Relaxed structures from a DFT study of these cases:
- Sn on Ga's site with added F near the interface of amorphous Al2O3 on amorphous InGaZnO4
- Sn on Ga's site near the interface of amorphous Al2O3 on amorphous InGaZnO4

They can include metastable forms and reference structures, such as a clean host or a free molecule. Learned potentials proposed many of the starting structures, and made any amorphous part.

A periodic cell (Al52FGa19In20O158SnZn20), relaxed in r2SCAN:
271
Lattice="11 0 0 0 11 0 0 0 25.6374" pbc="T T T"
O 7.568 9.481 0.229
O 0.262 9.893 0.212
Ga 8.261 3.734 0.267
Zn 6.873 0.26 0.532
In 2.551 3.926 0.508
Zn 3.589 0.519 0.631
O 5.672 7.193 0.66
O 8.941 5.312 1.022
Ga 5.674 5.3 1.078
In 10.933 6.095 1.119
In 3.54 7.498 1.115
O 1.357 7.695 1.123
In 9.403 9.067 1.084
O 5.865 3.232 1.165
O 3.819 5.377 1.335
O 9.033 2.627 1.545
O 3.38 9.746 1.5
O 3.09 2.167 1.609
Zn 10.942 2.836 1.615
O 0.419 0.925 1.702
Zn 1.507 9.654 1.787
O 5.659 0.326 2.081
O 0.907 4.409 2.162
Ga 5.84 2.073 2.543
O 9.714 7.464 2.506
O 8.902 10.437 2.65
O 6.383 5.582 2.863
Zn 8.422 5.796 2.873
Ga 10.482 0.239 3.116
O 4.315 7.762 3.17
In 4.497 9.931 3.307
Ga 2.924 1.905 3.403
Zn 8.842 2.815 3.458
O 0.546 9.674 3.505
O 1.211 6.64 3.708
O 7.161 1.936 3.834
O 4.648 2.613 3.885
Ga 1.387 4.775 3.947
Ga 10.882 7.899 3.88
Zn 5.035 4.647 3.966
O 3.012 0.21 4.087
O 9.291 4.537 4.139
O 1.722 2.888 4.329
In 6.072 7.395 4.342
O 6.25 9.48 4.329
O 10.066 1.486 4.359
Zn 2.98 7.078 4.457
In 7.74 10.942 4.475
O 3.256 5.111 4.585
O 7.962 6.926 5.013
Zn 1.754 10.028 5.069
Ga 5.798 2.321 5.503
O 6.214 4.154 5.505
O 3.033 8.677 5.473
Zn 0.145 2.575 5.599
O 10.759 7.998 5.673
O 0.822 4.689 5.833
In 8.329 4.995 5.875
O 9.044 10.146 5.891
O 6.8 0.937 6.155
O 5.172 6.815 6.192
In 2.811 3.823 6.271
Zn 0.349 6.385 6.546
O 4.202 2.158 6.559
In 8.827 8.183 6.59
O 1.109 10.483 6.86
O 1.553 2.299 7.082
O 9.834 2.297 7.147
Zn 2.817 0.695 7.191
Zn 5.739 5.232 7.246
In 4.051 8.194 7.219
O 9.496 6.253 7.325
In 10.085 0.151 7.385
O 4.411 10.272 7.531
O 7.597 4.359 7.702
O 1.838 7.265 7.69
O 7.176 8.816 7.779
O 4.036 4.423 7.927
In 6.488 10.854 7.9
Ga 1.143 8.973 8.03
In 8.149 2.52 8.525
Ga 4.394 2.632 8.498
O 10.351 8.939 8.553
O 8.426 0.331 8.692
O 6.114 1.994 8.689
In 0.3 2.886 8.668
Zn 8.663 5.505 8.946
O 3.328 1.171 9.126
O 6.109 6.003 9.108
Zn 1.689 6.051 9.218
O 2.26 9.688 9.284
O 10.945 0.909 9.414
O 4.604 8.362 9.413
Ga 4.045 10.306 9.451
O 9.6 3.852 9.574
In 6.675 8.011 9.581
O 1.6 4.119 9.668
Ga 4.778 5.222 10.072
O 5.781 10.672 10.093
Zn 1.641 0.298 10.192
O 8.447 7.026 10.233
Ga 10.041 8.076 10.188
O 3.245 6.254 10.318
O 4.437 3.418 10.352
O 0.392 6.902 10.512
In 9.345 0.332 10.697
Zn 6.059 1.655 10.656
O 8.018 1.97 10.765
Ga 2.657 3.301 11.002
Sn 4.141 7.759 11.373
O 9.376 9.373 11.402
O 1.863 1.73 11.492
In 9.338 3.359 11.633
F 0.89 9.929 11.569
O 3.555 9.732 11.733
O 5.365 6.023 11.79
Zn 7.474 6.427 12.002
O 5.989 8.509 11.994
In 1.27 5.987 12.191
O 5.191 1.457 12.348
Zn 5.287 10.514 12.269
O 2.686 4.424 12.426
O 7.956 4.659 12.426
O 10.84 4.434 12.498
O 10.07 1.325 12.583
O 2.735 7.462 12.765
Ga 0.922 1.358 13.005
Ga 2.088 9.286 12.977
Zn 4.292 5.019 13.144
Ga 9.677 8.892 13.202
O 8.222 7.72 13.355
O 0.358 8.137 13.532
Ga 5.845 2.242 13.805
Ga 6.627 8.5 13.833
O 1.513 10.856 13.862
O 7.68 2.351 13.962
O 5.749 4.111 14.092
Al 7.795 4.178 14.103
O 6.285 10.284 14.069
O 0.872 2.612 14.31
Al 0.06 4.18 14.254
O 1.091 5.638 14.375
O 9.468 10.025 14.635
In 9.209 1.134 14.778
O 3.066 9.174 14.839
O 9.422 3.955 14.888
O 7.428 5.636 15.089
O 3.921 5.851 15.088
Al 0.627 7.233 15.059
O 5.615 7.612 15.189
O 5.249 1.554 15.434
Al 5.667 5.502 15.466
Al 3.688 7.643 15.502
Al 1.982 10.428 15.549
Al 6.144 0.016 15.676
O 2.956 3.473 15.774
Al 2.299 5.153 15.921
O 10.099 7.312 15.883
Al 1.315 2.519 16.086
O 2.021 7.077 16.116
O 7.774 0.374 16.248
Al 8.464 6.589 16.231
Al 9.7 9.094 16.232
O 2.197 1.006 16.254
O 0.548 4.221 16.31
O 8.006 8.384 16.288
O 0.502 9.616 16.255
O 10.414 1.884 16.406
Al 4.446 2.841 16.447
Al 9.714 3.592 16.717
O 5.444 9.809 16.738
O 5.577 4.219 16.755
Al 6.36 8.213 16.931
O 7.924 2.895 17.24
O 8.878 5.163 17.245
O 4.083 7.733 17.339
O 6.744 6.437 17.373
Al 7.151 4.464 17.597
O 2.708 10.161 17.603
O 2.501 5.226 17.747
Al 7.812 1.235 17.79
O 4.195 1.993 17.942
Al 4.197 9.397 17.901
O 1.456 2.545 18.041
Al 0.957 9.612 17.981
Al 2.564 1.063 18.118
Al 2.647 6.92 18.184
O 10.06 9.161 18.332
O 10.226 3.496 18.526
Al 1.088 4.336 18.471
O 6.396 0.569 18.631
O 1.305 8.018 18.574
Al 10.829 1.811 18.699
O 6.638 8.553 18.703
O 0.815 0.192 18.79
O 9.252 0.862 18.751
O 0.056 5.774 18.802
Al 9.39 5.073 19.173
Al 7.155 6.851 19.162
Al 10.65 7.454 19.215
O 7.389 4.799 19.333
O 8.898 6.903 19.305
Al 5.046 1.56 19.469
Al 9.423 10.317 19.588
O 4.49 9.405 19.656
O 3.383 6.789 19.842
Al 6.324 10.014 19.805
O 3.263 0.891 19.861
O 1.813 4.25 20.23
O 5.888 6.44 20.347
O 5.936 2.844 20.418
O 0.41 1.892 20.451
O 7.955 10.186 20.477
Al 0.941 0.176 20.697
Al 4.766 7.788 20.713
Al 6.099 4.666 20.765
O 2.038 9.751 20.83
O 5.513 0.408 20.873
O 9.717 4.75 20.902
Al 2.882 5.495 20.93
O 0.048 7.501 20.947
Al 3.698 10.506 20.942
O 10.412 10.327 21.012
Al 1.27 3.038 21.409
O 6.139 8.828 21.44
O 4.302 4.609 21.57
Al 1.623 8.162 21.733
Al 6.551 1.713 21.794
Al -0.001 5.806 21.765
O 3.564 8.21 22.003
O 1.77 6.273 22.069
Al 7.556 9.63 22.112
O 8.231 2.358 22.202
O 7.151 4.883 22.272
Al 8.836 4.217 22.357
O 0.964 0.434 22.509
O 2.648 2.474 22.459
O 0.395 3.985 22.586
O 3.812 10.934 22.726
Al 10.571 10.216 22.832
Al 4.082 3.429 22.886
O 6.948 0.119 22.971
O 9.018 9.075 22.958
O 5.576 2.493 23.076
O 9.745 5.956 23.059
O 0.721 8.826 23.245
Al 2.424 0.873 23.283
O 4.988 6.416 23.603
Al 4.105 7.881 23.633
Al 6.55 5.765 23.695
Al 5.306 10.808 23.676
Al 8.686 1.728 23.819
Al 9.243 7.468 23.755
O 9.961 0.515 24.141
O 9.289 3.542 24.156
O 7.543 7.173 24.189
O 5.331 9.116 24.232
Al 0.082 3.911 24.289
O 4.012 3.503 24.663
O 2.791 8.011 24.76
O 2.135 0.531 24.944
Al 5.681 2.685 24.969
Al 1.015 8.372 24.993
O 5.155 0.849 25.101
O 7.467 1.96 25.111
O 6.654 4.601 25.065
O 0.984 5.117 25.183
O 10.233 7.655 25.217
Al 6.53 8.23 25.206
O 0.538 2.549 25.307
Al 0.426 0.719 25.471

A periodic cell (Al52FGa19In20O158SnZn20), relaxed in r2SCAN:
271
Lattice="11 0 0 0 11 0 0 0 25.6374" pbc="T T T"
O 7.566 9.485 0.223
O 0.261 9.892 0.2
Ga 8.261 3.733 0.264
In 2.55 3.929 0.509
Zn 6.868 0.259 0.552
Zn 3.591 0.521 0.646
O 5.667 7.188 0.644
O 8.938 5.315 1.009
Ga 5.67 5.298 1.072
In 10.931 6.095 1.118
In 3.539 7.503 1.117
O 1.356 7.696 1.119
In 9.402 9.073 1.076
O 5.856 3.231 1.16
O 3.816 5.38 1.332
O 9.038 2.627 1.534
O 3.373 9.749 1.512
O 3.083 2.172 1.613
Zn 10.947 2.836 1.615
O 0.414 0.923 1.693
Zn 1.501 9.661 1.781
O 5.636 0.328 2.088
O 0.904 4.413 2.158
Ga 5.821 2.077 2.543
O 9.711 7.469 2.488
O 8.885 10.445 2.636
O 6.38 5.584 2.848
Zn 8.416 5.808 2.861
Ga 10.468 0.242 3.105
O 4.32 7.763 3.157
In 4.467 9.935 3.338
Ga 2.911 1.919 3.409
Zn 8.835 2.827 3.446
O 0.534 9.68 3.491
O 1.206 6.644 3.695
O 7.154 1.949 3.82
O 4.637 2.626 3.886
Ga 10.876 7.903 3.864
Zn 5.022 4.665 3.955
Ga 1.371 4.782 3.951
O 2.988 0.229 4.099
O 9.3 4.548 4.12
O 10.053 1.494 4.342
O 1.7 2.9 4.323
In 6.075 7.41 4.322
O 6.237 9.501 4.343
Zn 2.978 7.079 4.444
In 7.731 10.966 4.474
O 3.246 5.116 4.585
O 7.971 6.942 4.965
Zn 1.724 10.03 5.071
O 3.046 8.701 5.425
Ga 5.791 2.355 5.503
O 6.21 4.183 5.482
Zn 0.145 2.56 5.59
O 10.755 8.021 5.652
O 0.821 4.712 5.843
In 8.328 5.015 5.847
O 9.039 10.172 5.882
O 6.815 0.989 6.16
O 5.167 6.822 6.159
In 2.804 3.858 6.291
Zn 0.34 6.414 6.543
O 4.202 2.203 6.562
In 8.817 8.203 6.555
O 1.109 10.498 6.862
O 1.554 2.312 7.069
O 9.832 2.291 7.133
Zn 2.825 0.715 7.166
Zn 5.742 5.259 7.24
In 4.063 8.225 7.177
O 9.476 6.278 7.291
In 10.079 0.142 7.405
O 4.392 10.322 7.481
O 7.588 4.373 7.667
O 1.821 7.294 7.675
O 7.157 8.839 7.725
In 6.482 10.878 7.878
O 4.048 4.445 7.955
Ga 1.152 8.999 8.046
In 8.141 2.539 8.496
Ga 4.379 2.645 8.516
O 10.349 8.976 8.53
In 0.285 2.905 8.64
O 8.418 0.356 8.707
O 6.109 2.04 8.701
Zn 8.609 5.551 8.914
O 3.319 1.181 9.116
O 6.119 6.017 9.112
Zn 1.674 6.088 9.217
O 4.555 8.375 9.303
O 2.247 9.725 9.311
O 10.945 0.941 9.427
Ga 4.044 10.31 9.415
O 9.583 3.894 9.522
In 6.671 8.066 9.548
O 1.58 4.144 9.626
Ga 4.764 5.212 10.032
O 5.791 10.687 10.018
Zn 1.65 0.346 10.19
O 8.464 7.052 10.187
Ga 10.026 8.093 10.155
O 3.246 6.262 10.285
O 4.395 3.418 10.386
O 0.404 6.956 10.506
Zn 6.054 1.648 10.643
In 9.349 0.382 10.714
O 8.029 2.022 10.775
Ga 2.593 3.367 11
Sn 4.193 7.746 11.305
O 9.444 9.411 11.394
O 1.858 1.765 11.505
In 9.288 3.488 11.572
O 6.147 8.409 11.644
F 0.995 9.922 11.619
O 3.706 9.727 11.743
O 5.307 5.985 11.796
Zn 7.338 6.566 11.993
In 1.235 6.112 12.235
Zn 5.536 10.351 12.22
O 5.333 1.319 12.37
O 2.596 4.483 12.43
O 7.947 4.785 12.436
O 10.832 4.478 12.455
O 10.074 1.303 12.63
O 2.786 7.508 12.745
Ga 0.928 1.357 13.014
Ga 2.255 9.347 12.971
Zn 4.237 5.01 13.115
Ga 9.748 8.894 13.166
O 8.282 7.729 13.356
O 0.351 8.054 13.554
Ga 5.877 2.241 13.789
O 1.562 10.865 13.87
O 7.705 2.406 13.979
O 5.712 4.106 14.07
Al 7.832 4.226 14.09
O 6.337 10.186 14.12
Al 0.059 4.183 14.182
O 0.884 2.637 14.308
O 1.067 5.628 14.437
Ga 7.011 8.515 14.367
O 9.442 9.99 14.636
In 9.211 1.128 14.748
O 9.455 4.019 14.893
O 3.104 9.183 14.858
O 7.41 5.631 15.121
O 3.883 5.842 15.075
Al 0.592 7.227 15.122
O 5.608 7.543 15.262
O 5.264 1.553 15.424
Al 5.631 5.462 15.406
Al 3.691 7.63 15.497
Al 1.997 10.424 15.556
Al 6.133 0.012 15.693
O 2.955 3.463 15.783
Al 2.292 5.143 15.93
O 10.054 7.332 15.969
Al 1.309 2.517 16.088
O 2.022 7.096 16.146
O 7.781 0.354 16.245
O 7.887 8.39 16.166
O 0.503 9.606 16.237
O 2.194 1.004 16.259
Al 8.442 6.548 16.292
Al 9.696 9.12 16.258
O 10.407 1.883 16.367
Al 4.452 2.839 16.442
O 0.57 4.212 16.41
Al 9.729 3.583 16.716
O 5.57 4.238 16.754
O 5.438 9.801 16.762
Al 6.252 8.14 17.012
O 7.91 2.886 17.231
O 8.888 5.132 17.27
O 6.818 6.436 17.436
O 4.115 7.734 17.361
Al 7.146 4.452 17.613
O 2.686 10.152 17.593
Al 7.817 1.23 17.784
O 2.529 5.228 17.753
O 4.204 1.983 17.934
Al 4.174 9.415 17.913
Al 0.94 9.61 17.97
Al 2.567 1.063 18.118
O 1.453 2.517 18.062
Al 2.644 6.921 18.186
O 10.011 9.174 18.276
Al 1.093 4.324 18.432
O 10.213 3.466 18.539
O 6.402 0.56 18.628
O 1.286 8.021 18.573
Al 10.833 1.804 18.739
O 6.672 8.544 18.725
O 0.798 0.171 18.802
O 9.254 0.862 18.751
O 0.064 5.752 18.801
Al 9.402 5.04 19.186
Al 7.186 6.841 19.214
Al 10.665 7.421 19.227
O 8.923 6.89 19.326
O 7.399 4.782 19.355
Al 5.051 1.549 19.466
Al 9.419 10.316 19.583
O 4.498 9.396 19.656
O 3.272 0.872 19.848
O 3.379 6.794 19.845
Al 6.33 10.009 19.812
O 1.816 4.24 20.219
O 5.935 2.83 20.417
O 5.887 6.428 20.356
O 0.414 1.872 20.476
O 7.958 10.193 20.485
Al 0.943 0.153 20.707
Al 4.768 7.779 20.723
Al 6.096 4.649 20.774
O 2.047 9.738 20.828
O 5.513 0.397 20.871
O 9.728 4.733 20.914
Al 2.883 5.483 20.921
Al 3.705 10.496 20.948
O 0.062 7.483 20.951
O 10.416 10.298 21.005
Al 1.28 3.036 21.407
O 6.148 8.817 21.435
O 4.302 4.595 21.563
Al 1.634 8.149 21.739
Al 6.55 1.702 21.798
Al 0.013 5.789 21.781
O 3.571 8.213 22.007
O 1.786 6.263 22.073
Al 7.556 9.627 22.118
O 8.228 2.349 22.201
O 7.151 4.876 22.273
Al 8.831 4.208 22.361
O 0.968 0.406 22.516
O 2.651 2.458 22.453
O 0.418 3.988 22.589
O 3.816 10.93 22.728
Al 10.57 10.2 22.835
Al 4.08 3.421 22.886
O 6.944 0.114 22.971
O 9.019 9.067 22.958
O 5.574 2.486 23.074
O 9.748 5.948 23.061
O 0.722 8.809 23.243
Al 2.425 0.863 23.287
O 4.987 6.408 23.584
Al 4.108 7.875 23.637
Al 6.549 5.761 23.695
Al 5.306 10.805 23.686
Al 8.685 1.723 23.821
Al 9.244 7.46 23.757
O 9.96 0.509 24.134
O 9.292 3.536 24.147
O 7.542 7.171 24.184
O 5.333 9.111 24.229
Al 0.084 3.91 24.289
O 4.009 3.501 24.66
O 2.793 8.01 24.759
O 2.14 0.53 24.948
Al 5.679 2.682 24.97
Al 1.015 8.366 24.994
O 5.153 0.847 25.106
O 7.465 1.958 25.11
O 6.653 4.596 25.06
O 0.983 5.118 25.18
O 10.233 7.654 25.215
Al 6.534 8.23 25.205
O 0.539 2.546 25.301
Al 0.427 0.718 25.467

A periodic cell (Al52FGa19In20O158SnZn20), relaxed in HSE06:
271
Lattice="11 0 0 0 11 0 0 0 25.6374" pbc="T T T"
O 7.572 9.467 0.223
O 0.243 9.883 0.192
Ga 8.268 3.738 0.254
Zn 6.865 0.246 0.495
In 2.566 3.931 0.508
Zn 3.583 0.531 0.606
O 5.663 7.205 0.646
O 8.96 5.309 1.006
Ga 5.669 5.312 1.07
In 10.942 6.085 1.097
In 3.538 7.507 1.094
O 1.357 7.69 1.102
In 9.399 9.055 1.075
O 5.862 3.227 1.162
O 3.817 5.394 1.307
O 9.03 2.643 1.54
O 3.38 9.745 1.473
O 3.073 2.168 1.604
Zn 10.946 2.822 1.587
O 0.405 0.904 1.676
Zn 1.505 9.669 1.755
O 5.659 0.331 2.048
O 0.907 4.399 2.156
Ga 5.864 2.063 2.534
O 9.727 7.459 2.479
O 8.912 10.408 2.662
Zn 8.414 5.789 2.848
O 6.367 5.592 2.855
Ga 10.482 0.229 3.104
O 4.314 7.78 3.161
In 4.514 9.939 3.251
Ga 2.943 1.889 3.397
Zn 8.841 2.799 3.457
O 0.561 9.672 3.485
O 1.225 6.628 3.683
O 7.168 1.898 3.834
Ga 10.909 7.894 3.835
O 4.668 2.589 3.874
Ga 1.409 4.765 3.931
Zn 5.048 4.622 3.965
O 3.031 0.186 4.06
O 9.239 4.535 4.134
O 10.103 1.5 4.329
O 1.758 2.88 4.332
O 6.247 9.482 4.288
Zn 2.985 7.069 4.435
In 6.049 7.412 4.353
In 7.738 10.921 4.483
O 3.27 5.1 4.58
O 7.93 6.931 5.008
Zn 1.762 10.014 5.061
Ga 5.787 2.289 5.509
O 6.206 4.123 5.514
O 2.99 8.636 5.501
Zn 0.152 2.567 5.602
O 10.75 7.984 5.621
O 0.828 4.687 5.801
In 8.314 5.014 5.862
O 9.066 10.159 5.884
O 6.783 0.903 6.156
In 2.804 3.796 6.247
O 5.179 6.836 6.213
Zn 0.363 6.392 6.517
In 8.842 8.187 6.526
O 4.193 2.131 6.551
O 1.107 10.473 6.864
O 1.548 2.301 7.083
Zn 2.808 0.687 7.205
O 9.849 2.26 7.172
Zn 5.707 5.184 7.218
In 4.022 8.193 7.22
O 9.502 6.277 7.295
In 10.081 0.13 7.412
O 4.431 10.244 7.543
O 7.651 4.351 7.681
O 1.811 7.262 7.711
O 7.217 8.836 7.727
O 4.003 4.386 7.893
In 6.494 10.859 7.926
Ga 1.147 8.977 8.047
In 8.16 2.52 8.529
Ga 4.385 2.623 8.496
O 10.364 8.954 8.575
O 8.428 0.339 8.711
O 6.121 2.023 8.687
In 0.312 2.85 8.681
Zn 8.755 5.481 8.919
O 3.326 1.161 9.118
O 6.079 5.91 9.068
Zn 1.669 6.06 9.258
O 2.288 9.68 9.281
O 10.955 0.893 9.44
In 6.68 7.867 9.401
O 4.663 8.355 9.426
Ga 4.063 10.305 9.454
O 9.62 3.828 9.587
O 1.581 4.112 9.667
Ga 4.749 5.216 10.089
O 5.77 10.712 10.091
Zn 1.661 0.288 10.217
O 8.429 7.024 10.204
Ga 10.024 8.091 10.2
O 4.401 3.419 10.345
O 3.259 6.295 10.296
O 0.349 6.891 10.542
In 9.351 0.341 10.716
Zn 6.072 1.659 10.661
O 8.04 1.978 10.775
Ga 2.628 3.319 11.011
Sn 4.16 7.777 11.376
O 9.391 9.385 11.422
O 1.865 1.739 11.514
In 9.336 3.375 11.649
F 0.905 9.915 11.577
O 3.553 9.742 11.721
O 5.37 6.031 11.765
Zn 7.462 6.454 12.011
O 5.926 8.517 12.105
In 1.246 6.016 12.228
Zn 5.284 10.518 12.296
O 5.235 1.464 12.372
O 2.685 4.476 12.403
O 7.975 4.685 12.448
O 10.844 4.433 12.515
O 10.072 1.333 12.603
O 2.729 7.478 12.741
Ga 0.922 1.365 13.024
Ga 2.104 9.291 12.979
Zn 4.294 5.038 13.149
Ga 9.668 8.892 13.227
O 8.201 7.745 13.368
O 0.345 8.129 13.551
Ga 5.863 2.253 13.833
Ga 6.609 8.518 13.882
O 1.523 10.856 13.867
O 7.695 2.375 13.994
O 5.749 4.126 14.1
Al 7.809 4.199 14.121
O 6.29 10.305 14.116
O 0.886 2.626 14.323
Al 0.064 4.185 14.269
O 1.086 5.647 14.398
O 9.469 10.03 14.66
In 9.195 1.13 14.8
O 3.06 9.165 14.85
O 9.431 3.989 14.909
O 7.424 5.642 15.116
O 3.921 5.859 15.097
Al 0.624 7.245 15.085
O 5.612 7.613 15.232
O 5.255 1.571 15.456
Al 5.665 5.503 15.482
Al 3.687 7.644 15.529
Al 1.979 10.424 15.556
Al 6.141 0.03 15.714
O 2.957 3.478 15.793
Al 2.296 5.156 15.938
O 10.092 7.315 15.902
Al 1.314 2.523 16.098
O 2.021 7.074 16.135
O 7.772 0.391 16.272
O 2.186 1.003 16.262
O 0.555 4.224 16.333
Al 8.458 6.594 16.258
O 8.005 8.386 16.314
Al 9.699 9.091 16.251
O 0.506 9.602 16.26
O 10.405 1.896 16.397
Al 4.444 2.85 16.467
Al 9.716 3.598 16.727
O 5.577 4.225 16.771
O 5.443 9.812 16.764
Al 6.356 8.212 16.952
O 7.927 2.908 17.259
O 8.88 5.167 17.264
O 6.748 6.437 17.393
O 4.073 7.737 17.358
Al 7.153 4.475 17.609
O 2.705 10.164 17.608
Al 7.815 1.252 17.808
O 2.499 5.229 17.761
Al 4.191 9.398 17.914
O 4.189 1.992 17.953
O 1.454 2.541 18.047
Al 0.957 9.611 17.986
Al 2.561 1.061 18.122
Al 2.638 6.921 18.195
O 10.059 9.166 18.33
O 10.233 3.499 18.533
Al 1.081 4.338 18.47
O 6.398 0.581 18.642
O 1.299 8.021 18.584
Al 10.833 1.816 18.711
O 6.624 8.545 18.722
O 0.811 0.19 18.794
O 9.258 0.87 18.756
O 0.056 5.776 18.812
Al 9.39 5.079 19.178
Al 7.155 6.846 19.177
Al 10.648 7.454 19.221
O 7.384 4.807 19.345
O 8.898 6.906 19.31
Al 5.042 1.558 19.476
Al 9.428 10.324 19.584
O 4.487 9.41 19.663
O 3.387 6.79 19.846
Al 6.321 10.017 19.812
O 3.263 0.886 19.861
O 1.814 4.253 20.231
O 5.927 2.849 20.422
O 5.889 6.442 20.364
O 0.418 1.891 20.455
O 7.957 10.185 20.467
Al 0.939 0.174 20.698
Al 4.769 7.793 20.712
Al 6.094 4.668 20.776
O 2.033 9.75 20.831
O 5.513 0.414 20.878
O 9.714 4.75 20.903
Al 2.882 5.497 20.931
O 0.045 7.5 20.949
Al 3.691 10.502 20.941
O 10.409 10.328 21.009
Al 1.274 3.042 21.407
O 6.138 8.842 21.437
O 4.296 4.61 21.579
Al 1.619 8.16 21.729
Al 6.549 1.724 21.791
Al 10.999 5.805 21.759
O 3.563 8.214 21.997
O 1.767 6.277 22.061
Al 7.559 9.638 22.103
O 8.226 2.367 22.195
O 7.147 4.883 22.279
Al 8.834 4.228 22.358
O 0.959 0.429 22.506
O 2.643 2.474 22.462
O 0.397 3.99 22.579
O 3.806 10.937 22.718
Al 10.567 10.212 22.826
Al 4.081 3.424 22.886
O 9.015 9.073 22.948
O 6.956 0.126 22.962
O 9.742 5.955 23.049
O 5.574 2.493 23.074
O 0.715 8.823 23.237
Al 2.416 0.87 23.275
O 4.997 6.436 23.603
Al 4.106 7.894 23.625
Al 5.308 10.817 23.649
Al 6.549 5.769 23.698
Al 9.245 7.468 23.744
Al 8.681 1.732 23.805
O 9.949 0.511 24.121
O 9.287 3.545 24.145
O 7.547 7.173 24.181
O 5.334 9.129 24.218
Al 0.083 3.896 24.278
O 4.015 3.5 24.66
O 2.789 8.014 24.747
O 2.123 0.523 24.93
Al 5.683 2.684 24.966
Al 1.009 8.369 24.981
O 5.155 0.849 25.079
O 7.468 1.966 25.1
O 6.654 4.612 25.074
O 0.99 5.083 25.186
O 10.235 7.648 25.203
Al 6.527 8.229 25.187
O 0.517 2.528 25.285
Al 0.411 0.708 25.448
